Relaxed structures from a DFT study of the asymmetric 24.2° tilt grain boundary about [0001], (8 -9 1 0)/(2 -1 -1 0) in hcp Ru

They can include metastable forms and reference structures, such as a clean host or a free molecule. Learned potentials proposed many of the starting structures, and made any amorphous part.

A form of the boundary (Ru366), relaxed in r2SCAN:
366
Lattice="4.2623 0 -0.0014 0 23.261 0.0001 0.0151 -2.9772 50.4716" pbc="T T T"
Ru 1.066 6.845 0.041
Ru 3.197 13.707 0.198
Ru 1.065 4.135 0.321
Ru 3.197 10.989 0.448
Ru 1.066 1.43 0.622
Ru 3.196 8.276 0.695
Ru 3.196 5.57 0.948
Ru 1.066 21.984 0.937
Ru 3.197 2.863 1.238
Ru 1.066 19.284 1.231
Ru 1.066 16.578 1.512
Ru 3.196 0.159 1.556
Ru 1.066 13.872 1.752
Ru 3.197 20.714 1.865
Ru 1.066 11.156 1.998
Ru 3.197 18.012 2.15
Ru 1.066 8.444 2.245
Ru 3.197 15.302 2.414
Ru 1.066 5.741 2.499
Ru 3.197 12.591 2.642
Ru 1.066 3.019 2.788
Ru 3.197 9.875 2.883
Ru 1.066 0.3 3.109
Ru 3.197 7.166 3.145
Ru 3.197 4.47 3.395
Ru 1.066 20.864 3.43
Ru 3.196 1.733 3.716
Ru 1.067 18.175 3.709
Ru 1.066 15.465 3.971
Ru 3.197 22.295 4.042
Ru 1.066 12.75 4.193
Ru 1.066 10.036 4.435
Ru 3.197 19.601 4.362
Ru 3.197 16.905 4.614
Ru 1.066 7.312 4.704
Ru 1.066 4.625 4.927
Ru 3.197 14.171 4.853
Ru 3.197 11.477 5.082
Ru 1.066 1.911 5.261
Ru 3.196 8.749 5.329
Ru 3.197 6.033 5.626
Ru 1.065 22.456 5.606
Ru 3.197 3.363 5.816
Ru 1.066 19.756 5.936
Ru 3.197 0.641 6.213
Ru 1.066 17.07 6.169
Ru 1.066 14.319 6.411
Ru 1.066 11.624 6.641
Ru 3.197 21.186 6.566
Ru 1.066 8.92 6.87
Ru 3.197 18.497 6.884
Ru 3.198 15.763 7.026
Ru 1.066 6.228 7.187
Ru 1.065 3.571 7.327
Ru 3.197 13.03 7.337
Ru 3.198 10.362 7.453
Ru 1.066 0.792 7.762
Ru 3.197 7.646 7.773
Ru 3.197 4.933 8.084
Ru 3.197 2.301 8.23
Ru 1.066 21.346 8.159
Ru 1.066 15.92 8.549
Ru 1.066 18.659 8.491
Ru 3.196 -0.483 8.75
Ru 1.066 13.161 8.91
Ru 1.066 10.511 9.061
Ru 3.197 20.117 9.145
Ru 1.066 7.762 9.295
Ru 3.197 17.281 9.27
Ru 3.197 14.636 9.45
Ru 1.067 2.614 9.66
Ru 1.064 5.059 9.776
Ru 3.196 9.268 9.83
Ru 3.197 11.854 9.823
Ru 1.065 -0.242 10.28
Ru 3.195 6.415 10.281
Ru 3.196 1.32 10.634
Ru 1.065 17.344 10.84
Ru 1.065 20.255 10.755
Ru 1.066 14.764 10.908
Ru 3.195 18.648 11.443
Ru 3.196 22.082 11.363
Ru 3.194 3.901 11.461
Ru 1.065 11.848 11.477
Ru 1.064 6.979 11.737
Ru 3.195 13.44 11.844
Ru 3.195 8.539 11.894
Ru 1.064 2.254 11.971
Ru 3.198 16.061 11.993
Ru 3.196 10.996 12.895
Ru 1.064 -0.121 12.971
Ru 1.064 4.67 12.957
Ru 3.194 6.173 13.035
Ru 1.064 18.783 13.045
Ru 1.064 9.432 13.064
Ru 3.195 20.406 13.106
Ru 3.195 1.537 13.186
Ru 1.064 14.17 13.232
Ru 1.063 16.367 14.202
Ru 3.196 3.885 14.336
Ru 1.063 11.737 14.296
Ru 3.195 17.845 14.289
Ru 1.064 7.03 14.384
Ru 3.195 -0.683 14.472
Ru 1.063 2.33 14.505
Ru 3.195 8.589 14.451
Ru 3.195 13.265 14.469
Ru 1.063 21.023 14.499
Ru 1.063 4.693 15.705
Ru 3.195 6.26 15.742
Ru 1.063 9.378 15.722
Ru 3.195 10.948 15.66
Ru 3.195 15.584 15.705
Ru 1.064 18.646 15.695
Ru 1.063 0.068 15.819
Ru 3.195 1.607 15.844
Ru 1.063 14.027 15.823
Ru 3.195 20.19 15.761
Ru 3.195 -0.729 17.123
Ru 3.195 3.946 17.103
Ru 1.064 7.043 17.1
Ru 3.195 8.6 17.103
Ru 1.064 11.695 17.071
Ru 3.195 13.239 17.132
Ru 1.063 16.365 17.054
Ru 3.195 17.901 17.074
Ru 1.064 20.966 17.105
Ru 1.064 2.399 17.161
Ru 3.195 10.914 18.435
Ru 3.195 15.578 18.399
Ru 1.064 0.046 18.482
Ru 3.195 1.613 18.5
Ru 1.064 4.722 18.46
Ru 3.195 6.271 18.453
Ru 1.064 9.366 18.454
Ru 1.064 14.017 18.466
Ru 1.063 18.662 18.457
Ru 3.195 20.217 18.478
Ru 3.195 -0.717 19.84
Ru 1.064 2.391 19.842
Ru 3.196 3.947 19.816
Ru 1.065 7.044 19.808
Ru 3.195 8.599 19.811
Ru 1.064 11.693 19.797
Ru 3.195 13.25 19.817
Ru 1.064 16.336 19.782
Ru 3.195 17.888 19.8
Ru 1.064 20.994 19.836
Ru 1.064 0.062 21.185
Ru 3.196 1.614 21.193
Ru 1.064 4.718 21.168
Ru 3.195 6.271 21.171
Ru 1.064 9.368 21.167
Ru 3.196 10.921 21.156
Ru 1.064 14.018 21.167
Ru 3.195 15.569 21.156
Ru 1.064 18.658 21.158
Ru 3.195 20.213 21.171
Ru 3.195 -0.713 22.531
Ru 1.064 2.394 22.542
Ru 3.196 3.95 22.529
Ru 1.064 7.043 22.529
Ru 3.195 8.596 22.525
Ru 1.064 11.691 22.515
Ru 3.196 13.245 22.52
Ru 1.064 16.339 22.514
Ru 3.196 17.892 22.516
Ru 1.064 20.99 22.527
Ru 1.065 0.06 23.888
Ru 3.195 1.618 23.894
Ru 1.065 4.718 23.887
Ru 3.196 6.27 23.884
Ru 1.065 9.367 23.877
Ru 3.195 10.919 23.873
Ru 1.065 14.013 23.879
Ru 3.195 15.567 23.871
Ru 1.065 18.665 23.874
Ru 3.195 20.22 23.884
Ru 3.196 -0.712 25.238
Ru 1.065 2.391 25.246
Ru 3.195 3.945 25.244
Ru 1.065 7.043 25.237
Ru 3.195 8.598 25.236
Ru 1.065 11.686 25.235
Ru 3.195 13.241 25.234
Ru 1.065 16.339 25.227
Ru 3.196 17.893 25.226
Ru 1.064 20.996 25.234
Ru 1.065 0.064 26.587
Ru 3.196 1.619 26.597
Ru 1.065 4.718 26.601
Ru 3.196 6.271 26.593
Ru 1.065 9.365 26.599
Ru 3.196 10.917 26.594
Ru 1.064 14.014 26.587
Ru 3.196 15.566 26.584
Ru 1.065 18.666 26.577
Ru 3.195 20.224 26.584
Ru 3.196 -0.706 27.945
Ru 1.065 11.688 27.947
Ru 3.196 13.241 27.943
Ru 1.065 16.335 27.942
Ru 3.196 17.89 27.93
Ru 1.065 20.997 27.941
Ru 1.065 2.392 27.956
Ru 3.196 3.945 27.958
Ru 1.065 7.039 27.951
Ru 3.196 8.593 27.957
Ru 1.065 0.071 29.301
Ru 3.196 1.626 29.314
Ru 1.065 4.715 29.316
Ru 3.196 6.266 29.304
Ru 1.065 9.363 29.316
Ru 3.196 10.916 29.305
Ru 1.065 14.013 29.301
Ru 3.196 15.566 29.303
Ru 1.065 18.67 29.279
Ru 3.196 20.222 29.287
Ru 3.196 -0.71 30.635
Ru 3.196 17.894 30.63
Ru 1.065 21.001 30.631
Ru 1.065 2.396 30.672
Ru 3.197 3.948 30.689
Ru 1.065 7.034 30.655
Ru 3.197 8.591 30.675
Ru 1.065 11.685 30.661
Ru 3.196 13.24 30.664
Ru 1.065 16.337 30.655
Ru 1.065 0.067 31.994
Ru 3.197 1.622 32.015
Ru 3.196 6.267 32.006
Ru 1.065 9.37 32.037
Ru 3.197 10.918 32.018
Ru 1.065 14.013 32.019
Ru 3.197 15.562 32.012
Ru 1.065 18.671 31.972
Ru 3.196 20.238 31.99
Ru 1.065 4.706 32.072
Ru 1.066 7.045 33.34
Ru 3.196 17.885 33.31
Ru 1.065 21.013 33.348
Ru 3.197 -0.682 33.367
Ru 1.065 2.383 33.397
Ru 3.197 3.919 33.418
Ru 3.197 8.589 33.401
Ru 1.065 11.684 33.369
Ru 3.197 13.241 33.372
Ru 1.065 16.338 33.369
Ru 3.197 6.257 34.648
Ru 1.066 18.677 34.628
Ru 1.066 0.094 34.711
Ru 3.197 10.906 34.75
Ru 1.065 14.024 34.73
Ru 3.197 20.216 34.653
Ru 3.197 1.638 34.777
Ru 1.065 4.7 34.766
Ru 1.066 9.336 34.812
Ru 3.197 15.591 34.767
Ru 3.197 -0.739 35.973
Ru 1.065 7.019 36.002
Ru 1.066 11.695 36.02
Ru 3.197 17.954 35.967
Ru 1.065 20.968 36
Ru 3.197 13.254 36.088
Ru 1.064 16.399 36.135
Ru 1.065 2.439 36.183
Ru 3.197 8.547 36.175
Ru 3.197 3.917 36.269
Ru 3.196 6.114 37.239
Ru 1.066 18.747 37.285
Ru 1.066 -0.122 37.365
Ru 3.197 1.501 37.427
Ru 3.196 10.852 37.407
Ru 1.066 14.111 37.436
Ru 3.197 15.614 37.515
Ru 3.197 20.405 37.5
Ru 1.065 9.288 37.576
Ru 1.062 4.223 38.479
Ru 3.197 18.03 38.5
Ru 1.066 6.844 38.628
Ru 1.066 11.745 38.578
Ru 3.197 13.305 38.734
Ru 1.065 1.636 39.029
Ru 3.195 8.436 38.994
Ru 1.066 16.383 39.011
Ru 1.065 -1.798 39.108
Ru 3.196 2.94 39.632
Ru 3.195 5.52 39.563
Ru 3.195 0.029 39.716
Ru 1.064 18.964 39.838
Ru 1.065 13.869 40.19
Ru 3.195 20.526 40.192
Ru 1.063 8.43 40.649
Ru 1.065 11.016 40.641
Ru 3.196 15.225 40.695
Ru 3.194 17.67 40.811
Ru 1.063 5.648 41.021
Ru 1.063 3.003 41.202
Ru 3.195 12.522 41.176
Ru 1.064 0.167 41.327
Ru 3.195 9.773 41.411
Ru 3.195 7.123 41.562
Ru 1.064 20.767 41.721
Ru 3.194 4.364 41.922
Ru 3.194 1.625 41.981
Ru 1.063 17.983 42.241
Ru 3.195 -1.062 42.312
Ru 1.064 15.351 42.388
Ru 1.063 12.638 42.698
Ru 3.195 19.492 42.71
Ru 1.063 9.922 43.019
Ru 1.064 7.255 43.134
Ru 3.195 16.713 43.145
Ru 3.194 14.056 43.284
Ru 1.063 4.521 43.446
Ru 1.063 1.787 43.587
Ru 3.194 11.365 43.601
Ru 3.194 8.66 43.83
Ru 1.063 -0.902 43.905
Ru 3.194 5.965 44.061
Ru 3.194 3.214 44.303
Ru 1.063 19.643 44.258
Ru 3.194 0.528 44.536
Ru 1.064 16.921 44.655
Ru 1.064 14.251 44.846
Ru 3.195 -2.172 44.865
Ru 1.064 11.535 45.143
Ru 3.194 18.373 45.21
Ru 1.063 8.807 45.39
Ru 3.195 15.659 45.545
Ru 1.064 6.113 45.618
Ru 3.195 12.972 45.767
Ru 1.063 3.379 45.858
Ru 3.195 10.248 46.037
Ru 1.064 0.683 46.11
Ru 3.195 7.534 46.278
Ru 1.063 -2.011 46.429
Ru 3.194 4.819 46.501
Ru 3.194 2.109 46.763
Ru 1.064 18.551 46.756
Ru 3.194 -0.58 47.042
Ru 1.063 15.814 47.077
Ru 1.064 13.118 47.327
Ru 3.194 19.984 47.362
Ru 1.063 10.409 47.589
Ru 3.195 17.266 47.684
Ru 1.063 7.693 47.83
Ru 3.195 14.543 47.973
Ru 1.063 4.983 48.058
Ru 3.195 11.84 48.227
Ru 1.064 2.272 48.322
Ru 3.195 9.128 48.474
Ru 1.064 -0.43 48.606
Ru 3.194 6.412 48.719
Ru 1.064 20.125 48.916
Ru 3.195 3.706 48.959
Ru 3.194 1 49.24
Ru 1.064 17.421 49.234
Ru 3.195 -1.7 49.535
Ru 1.064 14.714 49.524
Ru 1.064 12.008 49.777
Ru 3.195 18.855 49.849
Ru 1.064 9.295 50.024
Ru 3.195 16.149 50.15
Ru 1.064 6.577 50.274
Ru 3.195 13.439 50.431
